Relaxed structures from a DFT study of the gas-phase oxidative addition MoCl4 + CH3OH → MoH(CH3O)Cl4

They can include metastable forms and fragments. Learned potentials proposed many of the starting structures.

A free molecule (1 C, 4 Cl, 4 H, 1 Mo and 1 O atoms, singlet), relaxed in ωB97X-D3(BJ):
11
pbc="F F F"
Mo -0.208 -1.113 -0.242
C 0.018 1.869 0.166
H -0.709 2.663 -0.059
H 0.143 1.753 1.253
H 0.99 2.091 -0.297
O -0.505 0.67 -0.386
Cl -0.797 -1.183 1.937
Cl 2.03 -0.383 -0.105
Cl -2.283 -1.799 -0.865
Cl 0.533 -2.439 -1.936
H 0.789 -2.131 0.534
